Relaxed structures from a DFT study of these cases:
- Cu in place of one Si atom in the top plane of the Si-terminated tetragonal MoSi2(112) surface
- Cu in place of one Si atom 0.5 Å below the Si-terminated tetragonal MoSi2(112) surface
- Cu in place of one Si atom 2.5 Å below the Si-terminated tetragonal MoSi2(112) surface
- Cu in place of one Si atom 4.4 Å below the Si-terminated tetragonal MoSi2(112) surface

They can include metastable forms, forms that only their symmetry keeps from distorting, and reference structures, such as a clean host or a free molecule. Many lattices were held, and may come from another functional. Learned potentials proposed many of the starting structures, and made any amorphous part.

A slab (1 Cu, 20 Mo and 47 Si atoms), relaxed in rev-vdW-DF2 with the first 20 atoms held:
68
Lattice="9.0932 0 0 -4.5466 9.0856 0 0 0 24" pbc="T T F"
Si 2.273 3.452 5.5
Si 6.82 3.452 5.5
Si -2.273 7.995 5.5
Si 2.273 7.995 5.5
Si 0 2.289 6.172
Si 4.546 2.289 6.172
Si 0 6.832 6.172
Si 4.546 6.832 6.172
Mo 2.273 1.168 6.82
Mo 6.82 1.168 6.82
Mo -2.273 5.711 6.82
Mo 2.273 5.711 6.82
Si 0 0.047 7.468
Si 4.546 0.047 7.468
Si 0 4.59 7.468
Si 4.546 4.59 7.468
Si 2.273 3.426 8.141
Si 6.82 3.426 8.141
Si -2.273 7.969 8.141
Si 2.273 7.969 8.141
Mo 0.001 2.294 8.791
Mo 4.546 2.294 8.791
Mo -0.001 6.835 8.787
Mo 4.548 6.835 8.788
Si 2.273 1.162 9.403
Si 6.82 1.163 9.406
Si -2.273 5.703 9.403
Si 2.273 5.701 9.402
Si -0.001 0.007 10.098
Si 4.549 0.007 10.099
Si 0.004 4.547 10.107
Si 4.544 4.548 10.107
Mo 6.817 3.422 10.739
Mo -2.272 7.963 10.74
Mo 2.271 7.961 10.73
Mo 2.275 3.42 10.75
Si 0.006 2.303 11.447
Si 4.542 2.304 11.445
Si 0.002 6.841 11.432
Si 4.547 6.846 11.438
Si 2.274 1.142 12.073
Si 6.821 1.14 12.079
Si -2.275 5.684 12.084
Si 2.276 5.676 12.064
Mo 4.557 0.005 12.701
Mo 9.082 0.008 12.696
Mo -0.006 4.557 12.723
Mo 4.551 4.56 12.729
Si 6.84 3.391 13.288
Si -2.275 7.949 13.3
Si 2.286 7.945 13.284
Si 2.262 3.402 13.386
Si 4.5 2.29 14.23
Si -0.021 6.818 14.178
Si 4.553 6.809 14.194
Si 0.04 2.312 14.303
Mo 2.275 1.064 14.582
Mo 6.821 1.119 14.633
Mo -2.271 5.652 14.639
Mo 2.271 5.72 14.595
Si 4.515 0.038 15.302
Si 9.073 0.023 15.279
Si 4.407 4.53 15.365
Si 0.049 4.582 15.355
Si 6.63 3.355 15.715
Si 2.137 7.897 15.74
Si -2.343 7.885 15.76
Cu 2.159 3.411 15.9

A slab (1 Cu, 20 Mo and 47 Si atoms), relaxed in rev-vdW-DF2 with the first 20 atoms held:
68
Lattice="9.0932 0 0 -4.5466 9.0856 0 0 0 24" pbc="T T F"
Si 2.273 3.452 5.5
Si 6.82 3.452 5.5
Si -2.273 7.995 5.5
Si 2.273 7.995 5.5
Si 0 2.289 6.172
Si 4.546 2.289 6.172
Si 0 6.832 6.172
Si 4.546 6.832 6.172
Mo 2.273 1.168 6.82
Mo 6.82 1.168 6.82
Mo -2.273 5.711 6.82
Mo 2.273 5.711 6.82
Si 0 0.047 7.468
Si 4.546 0.047 7.468
Si 0 4.59 7.468
Si 4.546 4.59 7.468
Si 2.273 3.426 8.141
Si 6.82 3.426 8.141
Si -2.273 7.969 8.141
Si 2.273 7.969 8.141
Mo 0.001 2.294 8.791
Mo 4.546 2.294 8.791
Mo -0.001 6.835 8.787
Mo 4.548 6.835 8.787
Si 2.273 1.162 9.403
Si 6.82 1.163 9.406
Si -2.273 5.703 9.403
Si 2.273 5.701 9.402
Si 0 0.007 10.098
Si 4.549 0.007 10.098
Si 0.005 4.548 10.107
Si 4.544 4.548 10.107
Mo 6.821 3.423 10.739
Mo -2.272 7.964 10.741
Mo 2.274 7.961 10.729
Mo 2.273 3.42 10.75
Si 0.004 2.304 11.446
Si 4.54 2.304 11.447
Si 0 6.844 11.437
Si 4.545 6.843 11.435
Si 2.275 1.143 12.073
Si 6.82 1.141 12.079
Si -2.271 5.685 12.084
Si 2.274 5.676 12.065
Mo 4.559 0.007 12.698
Mo 9.084 0.007 12.699
Mo -0.005 4.558 12.728
Mo 4.553 4.56 12.724
Si 6.812 3.392 13.286
Si 2.271 7.945 13.282
Si -2.274 7.95 13.301
Si 2.278 3.402 13.385
Si -0.007 6.812 14.188
Si 4.565 6.814 14.189
Si 0.046 2.3 14.259
Si 4.508 2.306 14.277
Mo 2.277 1.067 14.581
Mo 6.823 1.12 14.633
Mo -2.272 5.655 14.639
Mo 2.277 5.72 14.596
Si 0.027 0.03 15.289
Si 4.563 0.028 15.287
Si 0.106 4.547 15.363
Si 4.473 4.554 15.356
Si 6.892 3.363 15.719
Si 2.345 7.9 15.742
Si -2.191 7.889 15.762
Cu 2.307 3.416 15.905

A slab (1 Cu, 20 Mo and 47 Si atoms), relaxed in rev-vdW-DF2 with the first 20 atoms held:
68
Lattice="9.0932 0 0 -4.5466 9.0856 0 0 0 24" pbc="T T F"
Si 2.273 3.452 5.5
Si 6.82 3.452 5.5
Si -2.273 7.995 5.5
Si 2.273 7.995 5.5
Si 0 2.289 6.172
Si 4.546 2.289 6.172
Si 0 6.832 6.172
Si 4.546 6.832 6.172
Mo 2.273 1.168 6.82
Mo 6.82 1.168 6.82
Mo -2.273 5.711 6.82
Mo 2.273 5.711 6.82
Si 0 0.047 7.468
Si 4.546 0.047 7.468
Si 0 4.59 7.468
Si 4.546 4.59 7.468
Si 2.273 3.426 8.141
Si 6.82 3.426 8.141
Si -2.273 7.969 8.141
Si 2.273 7.969 8.141
Mo 0.002 2.295 8.79
Mo 4.545 2.293 8.789
Mo -0.002 6.836 8.789
Mo 4.55 6.835 8.781
Si 2.275 1.164 9.408
Si 6.818 1.162 9.407
Si -2.269 5.702 9.4
Si 2.269 5.699 9.403
Si -0.001 0.018 10.094
Si 4.548 0.007 10.1
Si 0.003 4.55 10.106
Si 4.545 4.54 10.098
Mo 6.817 3.419 10.738
Mo -2.275 7.972 10.746
Mo 2.274 7.963 10.733
Mo 2.277 3.42 10.763
Si 4.537 2.291 11.442
Si 0.003 6.844 11.439
Si 4.541 6.831 11.357
Si 0.007 2.316 11.451
Si 2.272 1.148 12.086
Si 6.819 1.134 12.079
Si -2.264 5.689 12.073
Si 2.264 5.666 12.08
Mo 9.082 0.002 12.698
Mo -0.012 4.57 12.708
Mo 4.559 4.56 12.701
Mo 0.01 9.083 12.714
Si 6.82 3.393 13.288
Si 2.265 7.929 13.314
Si -2.266 7.962 13.343
Si 2.275 3.409 13.466
Si 4.56 6.788 13.878
Si 0.025 2.327 14.233
Si -0.018 6.792 14.2
Si 4.519 2.302 14.269
Mo 2.264 1.061 14.598
Mo 6.829 1.104 14.631
Mo -2.294 5.673 14.639
Mo 2.289 5.697 14.64
Si 4.54 0.016 15.292
Si -0.005 0.077 15.304
Si 0.077 4.544 15.357
Si 4.485 4.516 15.355
Si 6.814 3.352 15.724
Si 2.291 7.898 15.796
Si -2.361 7.893 15.86
Cu 4.504 6.834 16.178

A slab (1 Cu, 20 Mo and 47 Si atoms), relaxed in rev-vdW-DF2 with the first 20 atoms held:
68
Lattice="9.0932 0 0 -4.5466 9.0856 0 0 0 24" pbc="T T F"
Si 2.273 3.452 5.5
Si 6.82 3.452 5.5
Si -2.273 7.995 5.5
Si 2.273 7.995 5.5
Si 0 2.289 6.172
Si 4.546 2.289 6.172
Si 0 6.832 6.172
Si 4.546 6.832 6.172
Mo 2.273 1.168 6.82
Mo 6.82 1.168 6.82
Mo -2.273 5.711 6.82
Mo 2.273 5.711 6.82
Si 0 0.047 7.468
Si 4.546 0.047 7.468
Si 0 4.59 7.468
Si 4.546 4.59 7.468
Si 2.273 3.426 8.141
Si 6.82 3.426 8.141
Si -2.273 7.969 8.141
Si 2.273 7.969 8.141
Mo 0 2.295 8.788
Mo 4.547 2.292 8.791
Mo 0 6.834 8.788
Mo 4.547 6.834 8.787
Si 2.274 1.159 9.404
Si 6.819 1.159 9.403
Si -2.271 5.702 9.402
Si 2.271 5.702 9.403
Si 0 0.005 10.099
Si 4.547 0.001 10.102
Si 4.547 4.546 10.098
Si 0 4.556 10.126
Mo 2.272 3.416 10.741
Mo 6.82 3.416 10.741
Mo -2.278 7.963 10.736
Mo 2.277 7.963 10.736
Si -0.001 2.303 11.426
Si 4.545 2.297 11.442
Si 0.001 6.841 11.45
Si 4.548 6.84 11.429
Si 2.277 1.138 12.08
Si 6.814 1.138 12.08
Si -2.264 5.683 12.068
Si 2.261 5.682 12.071
Mo -0.002 0.023 12.706
Mo 4.545 0 12.713
Mo -0.001 4.554 12.719
Mo 4.546 4.563 12.694
Si 2.326 3.41 13.298
Si 6.768 3.409 13.299
Si -2.256 7.93 13.294
Si 2.276 7.931 13.291
Si -0.006 2.272 14.122
Si -0.012 6.747 14.247
Si 4.534 6.826 14.191
Si 4.544 2.3 14.301
Mo 2.268 1.106 14.627
Mo 6.816 1.107 14.627
Mo -2.341 5.659 14.606
Mo 2.339 5.66 14.612
Si 4.504 0.009 15.293
Si 9.05 0.035 15.297
Si 4.543 4.533 15.318
Cu -0.011 4.656 15.557
Si 1.922 3.364 15.684
Si 7.132 3.372 15.694
Si -2.477 7.87 15.736
Si 2.156 7.873 15.736

A slab (1 Cu, 20 Mo and 47 Si atoms), relaxed in rev-vdW-DF2 with the first 20 atoms held:
68
Lattice="9.0932 0 0 -4.5466 9.0856 0 0 0 24" pbc="T T F"
Si 2.273 3.452 5.5
Si 6.82 3.452 5.5
Si -2.273 7.995 5.5
Si 2.273 7.995 5.5
Si 0 2.289 6.172
Si 4.546 2.289 6.172
Si 0 6.832 6.172
Si 4.546 6.832 6.172
Mo 2.273 1.168 6.82
Mo 6.82 1.168 6.82
Mo -2.273 5.711 6.82
Mo 2.273 5.711 6.82
Si 0 0.047 7.468
Si 4.546 0.047 7.468
Si 0 4.59 7.468
Si 4.546 4.59 7.468
Si 2.273 3.426 8.141
Si 6.82 3.426 8.141
Si -2.273 7.969 8.141
Si 2.273 7.969 8.141
Mo 0 2.295 8.782
Mo 4.547 2.295 8.782
Mo 0.007 6.834 8.782
Mo 4.54 6.834 8.781
Si 2.274 1.155 9.411
Si 6.82 1.165 9.408
Si -2.273 5.702 9.41
Si 2.274 5.701 9.409
Si 0.002 0.007 10.104
Si 4.545 0.008 10.103
Si -0.002 4.554 10.107
Si 4.549 4.555 10.106
Mo 2.272 3.409 10.737
Mo 6.82 3.43 10.741
Mo -2.273 7.956 10.687
Mo 2.273 7.959 10.733
Si 0.008 2.295 11.428
Si 4.541 2.296 11.427
Si -0.026 6.861 11.449
Si 4.579 6.86 11.45
Si 2.278 1.056 12.121
Si 6.817 1.152 12.072
Si -2.274 5.73 12.142
Si 2.271 5.681 12.067
Mo 4.602 0.045 12.704
Mo 9.04 0.042 12.71
Mo 0.003 4.55 12.718
Mo 4.536 4.554 12.714
Si 2.279 3.382 13.279
Si 6.819 3.395 13.295
Cu -2.265 7.903 13.325
Si 2.292 7.935 13.286
Si -0.089 6.811 14.146
Si -0.028 2.285 14.186
Si 4.532 2.29 14.194
Si 4.557 6.807 14.159
Mo 6.811 1.109 14.644
Mo 2.265 5.657 14.624
Mo 2.264 1.159 14.664
Mo -2.286 5.558 14.698
Si 4.431 0.042 15.299
Si 9.011 0.051 15.316
Si -0.035 4.581 15.318
Si 4.472 4.566 15.311
Si -2.611 7.856 15.62
Si 2.074 3.341 15.737
Si 1.907 7.856 15.711
Si 6.625 3.295 15.767

A slab (1 Cu, 20 Mo and 47 Si atoms), relaxed in rev-vdW-DF2 with the first 20 atoms held:
68
Lattice="9.0932 0 0 -4.5466 9.0856 0 0 0 24" pbc="T T F"
Si 2.273 3.452 5.5
Si 6.82 3.452 5.5
Si -2.273 7.995 5.5
Si 2.273 7.995 5.5
Si 0 2.289 6.172
Si 4.546 2.289 6.172
Si 0 6.832 6.172
Si 4.546 6.832 6.172
Mo 2.273 1.168 6.82
Mo 6.82 1.168 6.82
Mo -2.273 5.711 6.82
Mo 2.273 5.711 6.82
Si 0 0.047 7.468
Si 4.546 0.047 7.468
Si 0 4.59 7.468
Si 4.546 4.59 7.468
Si 2.273 3.426 8.141
Si 6.82 3.426 8.141
Si -2.273 7.969 8.141
Si 2.273 7.969 8.141
Mo 0 2.298 8.715
Mo 4.547 2.289 8.768
Mo 0 6.83 8.785
Mo 4.547 6.843 8.779
Si 2.253 1.175 9.416
Si 6.842 1.174 9.416
Si -2.263 5.698 9.405
Si 2.264 5.698 9.405
Si 4.548 0.009 10.102
Si 4.547 4.558 10.094
Si 0.001 0.076 10.156
Si 0.001 4.455 10.153
Mo 2.332 3.443 10.723
Mo 6.76 3.443 10.725
Mo -2.272 7.961 10.735
Mo 2.27 7.961 10.734
Cu 0.004 2.258 11.45
Si 4.55 2.287 11.428
Si 0.003 6.835 11.415
Si 4.548 6.836 11.409
Si 2.192 1.158 12.06
Si 6.9 1.157 12.06
Si -2.276 5.684 12.071
Si 2.274 5.685 12.071
Mo 4.545 0.014 12.72
Mo 4.543 4.552 12.731
Mo -0.003 4.615 12.765
Mo 4.542 9.017 12.774
Si 2.276 3.399 13.26
Si 6.847 3.397 13.265
Si -2.245 7.944 13.283
Si 2.266 7.944 13.287
Si -0.031 2.249 14.014
Si 4.517 2.274 14.153
Si -0.027 6.822 14.172
Si 4.515 6.813 14.163
Mo 2.277 1.1 14.63
Mo 6.805 1.104 14.636
Mo 2.266 5.65 14.641
Mo -2.282 5.651 14.639
Si 4.477 0.049 15.33
Si 4.465 4.588 15.335
Si 9.021 0.087 15.362
Si -0.088 4.608 15.356
Si 1.896 3.298 15.685
Si 6.53 3.318 15.706
Si -2.589 7.86 15.715
Si 1.998 7.855 15.729
